Relaxed structures from a DFT study of these cases:
- the reaction Zr(OCH3)2* + F* + CH3OH(g) → Zr(OCH3)3* + HF(g) at a top Zr atom (originally bonded to already come out onto the surface, 6.4 Å from its site, and has 6 F) on fluorinated monoclinic ZrO2(-111), with 18.0 F per nm²
- the reaction Zr(OCH3)3* + F* → Zr vacancy + ZrF(OCH3)3(g) at a top Zr atom (originally bonded to already come out onto the surface, 6.4 Å from its site, and has 6 F) on fluorinated monoclinic ZrO2(-111), with 18.0 F per nm²
- the reaction Zr* + 4 F* → Zr vacancy + ZrF4(g) at a top Zr atom (originally bonded to already come out onto the surface, 6.4 Å from its site, and has 6 F) on fluorinated monoclinic ZrO2(-111), with 18.0 F per nm²
- the reaction Zr* + 4 F* + 3 CH3OH(g) → Zr vacancy + ZrF(OCH3)3(g) + 3 HF(g) at a top Zr atom (originally bonded to already come out onto the surface, 6.4 Å from its site, and has 6 F) on fluorinated monoclinic ZrO2(-111), with 18.0 F per nm²
- the reaction Zr(OCH3)2* + F* + Si(CH3)3(OCH3)(g) → Zr(OCH3)3* + SiF(CH3)3(g) at a top Zr atom (originally bonded to already come out onto the surface, 6.4 Å from its site, and has 6 F) on fluorinated monoclinic ZrO2(-111), with 18.0 F per nm²
- the reaction Zr* + 4 F* + 3 Si(CH3)3(OCH3)(g) → Zr vacancy + ZrF(OCH3)3(g) + 3 SiF(CH3)3(g) at a top Zr atom (originally bonded to already come out onto the surface, 6.4 Å from its site, and has 6 F) on fluorinated monoclinic ZrO2(-111), with 18.0 F per nm²
- a top Zr atom (originally bonded to already come out onto the surface, 6.4 Å from its site, and has 6 F) carrying 2 OCH3 (the surface has 2 F fewer) on fluorinated monoclinic ZrO2(-111), with 18.0 F per nm²
- a top Zr atom (originally bonded to already come out onto the surface, 6.4 Å from its site, and has 6 F) carrying 3 OCH3 (the surface has 3 F fewer) on fluorinated monoclinic ZrO2(-111), with 18.0 F per nm²

They can include metastable forms and reference structures, such as a clean host or a free molecule. Learned potentials proposed many of the starting structures, and made any amorphous part.

A slab (C3F45H9O51Zr36), relaxed in r2SCAN+rVV10 with the first 48 atoms held:
144
Lattice="11.9703 0 0 -4.9808 11.1149 0 0 0 30" pbc="T T F"
F 9.416 1.998 6.005
F 3.769 5.708 6.004
F -1.879 9.416 6
F 6.556 1.361 6.582
F 0.907 5.067 6.582
F 7.224 8.771 6.582
F 2.499 2.951 6.812
F 8.819 6.657 6.812
F 3.168 10.36 6.813
F -0.054 2.424 6.918
F 6.268 6.127 6.92
F 0.618 9.832 6.919
F 1.662 0.015 7.116
F 7.983 3.722 7.116
F 2.332 7.427 7.116
F 10.669 0.321 7.457
F 5.018 4.027 7.457
F -0.633 7.733 7.457
Zr 9.733 2.516 7.792
Zr 4.082 6.221 7.793
Zr -1.568 9.925 7.79
O 4.276 0.652 7.855
O -1.375 4.358 7.854
O 4.945 8.062 7.856
Zr 6.382 0.217 8.083
Zr 0.73 3.923 8.081
Zr 7.05 7.628 8.082
Zr 3.832 2.529 8.253
Zr -1.818 6.235 8.253
Zr 4.502 9.94 8.254
F 8.421 0.907 8.529
F 2.77 4.612 8.528
F -2.88 8.319 8.529
Zr 0.496 0.382 8.725
Zr 6.815 4.087 8.724
Zr 1.165 7.793 8.724
F 1.828 2.098 8.913
F 8.149 5.802 8.914
F 2.499 9.507 8.915
O 5.924 2.207 8.965
O 0.273 5.912 8.964
O 6.593 9.617 8.966
O -0.662 2.122 9.224
O 5.658 5.827 9.225
O 0.008 9.533 9.225
O 8.57 3.279 9.473
O 2.92 6.984 9.473
O -2.73 10.69 9.473
O 3.841 2.951 10.198
O -1.812 6.658 10.204
O 4.529 10.412 10.189
O 6.664 0.238 10.541
O 1.008 3.933 10.516
O 7.329 7.637 10.549
O 0.231 0.309 10.822
O 6.55 4.004 10.817
O 0.895 7.702 10.839
Zr 5.568 2.021 11.125
Zr -0.104 5.744 11.145
Zr 6.2 9.44 11.151
O 4.256 0.458 11.299
Zr -0.276 2.355 11.28
O -1.388 4.153 11.291
O 4.909 7.863 11.261
Zr 6.04 6.071 11.372
Zr 0.387 9.769 11.353
Zr 8.605 3.564 11.491
Zr 2.961 7.249 11.531
Zr -2.688 10.967 11.531
O 9.774 1.772 11.634
O 4.077 5.431 11.617
O -1.59 9.145 11.563
Zr 8.45 0.171 11.779
Zr 2.767 3.858 11.777
Zr -2.874 7.57 11.78
O 2.466 9.314 12.043
O 1.712 1.914 12.133
O 8.09 5.588 12.084
O 7.392 2.003 12.33
O 1.653 5.661 12.369
O -3.983 9.398 12.351
O 4.474 2.899 12.642
O -1.16 6.623 12.698
O 5.133 10.314 12.671
O 6.088 6.489 13.437
O 0.421 9.968 13.413
F -0.213 2.791 13.462
O 2.732 0.024 13.625
F 9.308 4.074 13.635
O 3.326 7.45 13.628
O 8.043 0.024 13.915
O 2.462 3.745 13.927
O -3.245 7.455 13.932
O 6.603 3.843 13.981
F 0.845 7.478 14.1
O 0.169 0.201 14.163
Zr 7.731 5.524 14.231
Zr 2.203 9.213 14.156
F 5.601 1.232 14.282
Zr 1.551 1.705 14.284
F 6.246 8.872 14.542
Zr 4.651 3.487 14.554
F -0.089 5.074 14.592
Zr -3.634 9.542 14.593
Zr 2.071 5.708 14.676
Zr -1.214 7.109 14.698
Zr 5.204 10.98 14.679
O 9.654 1.816 14.804
Zr 7.526 1.989 14.787
O 4.133 5.344 15.054
O -1.603 9.034 15.076
Zr -0.689 10.822 15.127
Zr 4.905 7.249 15.155
F 3.452 1.9 15.311
F 4.003 9.314 15.339
Zr -1.414 3.524 15.489
O -2.393 5.639 15.684
F 8.283 3.627 15.83
F 6.694 6.153 15.847
F 1.1 9.755 15.778
F 2.048 0.03 15.879
O 0.462 2.518 15.876
F 2.687 7.32 15.892
F 5.798 2.838 16.098
F -0.143 6.976 16.326
F 7.965 8.785 16.32
F 7.562 0.931 16.375
F 1.778 4.865 16.366
F 5.792 10.884 16.51
F 4.486 0.178 16.955
F 5.067 7.607 17.005
C 9.262 6.04 17.072
H -3.087 7.061 17.065
H 1.983 2.033 17.223
C 0.918 2.256 17.236
O 10.365 3.357 17.346
H 8.491 5.37 17.443
H 0.371 1.399 17.623
H -1.798 5.964 17.658
H 0.747 3.144 17.834
H 8.597 2.978 18.331
C 9.675 2.92 18.498
H 9.946 1.884 18.709
H 9.954 3.552 19.343

A slab (C3F45H9O51Zr36), relaxed in r2SCAN+rVV10 with the first 48 atoms held:
144
Lattice="11.9703 0 0 -4.9808 11.1149 0 0 0 30" pbc="T T F"
F 9.416 1.998 6.005
F 3.769 5.708 6.004
F -1.879 9.416 6
F 6.556 1.361 6.582
F 0.907 5.067 6.582
F 7.224 8.771 6.582
F 2.499 2.951 6.812
F 8.819 6.657 6.812
F 3.168 10.36 6.813
F -0.054 2.424 6.918
F 6.268 6.127 6.92
F 0.618 9.832 6.919
F 1.662 0.015 7.116
F 7.983 3.722 7.116
F 2.332 7.427 7.116
F 10.669 0.321 7.457
F 5.018 4.027 7.457
F -0.633 7.733 7.457
Zr 9.733 2.516 7.792
Zr 4.082 6.221 7.793
Zr -1.568 9.925 7.79
O 4.276 0.652 7.855
O -1.375 4.358 7.854
O 4.945 8.062 7.856
Zr 6.382 0.217 8.083
Zr 0.73 3.923 8.081
Zr 7.05 7.628 8.082
Zr 3.832 2.529 8.253
Zr -1.818 6.235 8.253
Zr 4.502 9.94 8.254
F 8.421 0.907 8.529
F 2.77 4.612 8.528
F -2.88 8.319 8.529
Zr 0.496 0.382 8.725
Zr 6.815 4.087 8.724
Zr 1.165 7.793 8.724
F 1.828 2.098 8.913
F 8.149 5.802 8.914
F 2.499 9.507 8.915
O 5.924 2.207 8.965
O 0.273 5.912 8.964
O 6.593 9.617 8.966
O -0.662 2.122 9.224
O 5.658 5.827 9.225
O 0.008 9.533 9.225
O 8.57 3.279 9.473
O 2.92 6.984 9.473
O -2.73 10.69 9.473
O 3.837 2.948 10.205
O -1.811 6.644 10.201
O 4.527 10.413 10.187
O 6.662 0.243 10.538
O 1.005 3.926 10.517
O 7.326 7.629 10.539
O 0.231 0.31 10.82
O 6.549 4.007 10.815
O 0.891 7.696 10.841
Zr 5.567 2.024 11.13
Zr -0.09 5.73 11.135
Zr 6.194 9.438 11.145
O 4.253 0.463 11.302
Zr -0.273 2.35 11.284
O -1.384 4.15 11.341
O 4.907 7.86 11.26
Zr 0.391 9.774 11.347
Zr 6.031 6.068 11.359
Zr 8.604 3.553 11.49
Zr 2.955 7.244 11.542
Zr -2.689 10.968 11.531
O 9.772 1.768 11.618
O 4.072 5.433 11.604
O -1.587 9.141 11.563
Zr 8.445 0.179 11.782
Zr 2.769 3.858 11.803
Zr -2.88 7.576 11.757
O 2.464 9.319 12.026
O 1.716 1.906 12.142
O 8.091 5.579 12.09
O 7.389 2.015 12.321
O -3.983 9.395 12.332
O 1.653 5.648 12.37
O 4.505 2.932 12.664
O -1.173 6.616 12.683
O 5.136 10.31 12.662
O 6.07 6.464 13.432
O 0.433 10.01 13.401
F -0.233 2.717 13.474
O 2.738 0.012 13.625
O 3.334 7.475 13.631
F 9.245 4.023 13.715
O 8.058 0.02 13.912
O 2.436 3.726 13.939
O -3.236 7.466 13.903
F 0.855 7.499 13.978
O 6.647 3.832 14.115
Zr 2.213 9.228 14.139
O 0.189 0.157 14.166
Zr 7.725 5.559 14.214
F 5.62 1.252 14.322
Zr 1.547 1.684 14.297
F -0.131 4.957 14.48
F 6.243 8.839 14.53
Zr 4.648 3.476 14.591
Zr -1.176 7.091 14.635
Zr -3.62 9.518 14.587
Zr 5.219 10.937 14.676
O 9.691 1.768 14.801
Zr 1.994 5.689 14.757
Zr 7.566 1.99 14.877
O 4.1 5.334 15.053
O -1.564 8.999 15.067
Zr -0.673 10.814 15.115
Zr 4.879 7.231 15.155
F 3.439 1.883 15.322
F 3.99 9.298 15.358
Zr -1.415 3.499 15.493
O -2.384 5.664 15.641
F 6.692 6.153 15.85
F 1.07 9.662 15.763
O 0.39 2.411 15.904
F 2.692 7.273 15.914
F -2.895 11.093 15.883
F 0.141 6.724 16.106
F 5.741 2.823 16.165
O 8.46 3.396 16.191
F 7.97 8.758 16.306
F 7.476 0.806 16.373
F 1.821 4.692 16.371
F 5.81 10.822 16.505
F 4.523 0.156 16.946
H -2.335 7.391 16.858
C -2.532 6.318 16.953
F 5.05 7.576 17.01
H 1.903 1.837 17.227
C 0.856 2.127 17.261
F -1.177 3.859 17.346
H 8.41 6.221 17.285
C 7.983 3.542 17.552
H 7.168 4.262 17.572
H -1.826 5.873 17.643
H 0.265 1.304 17.658
H 7.621 2.579 17.907
H 0.75 3.025 17.856
H 8.805 3.878 18.176
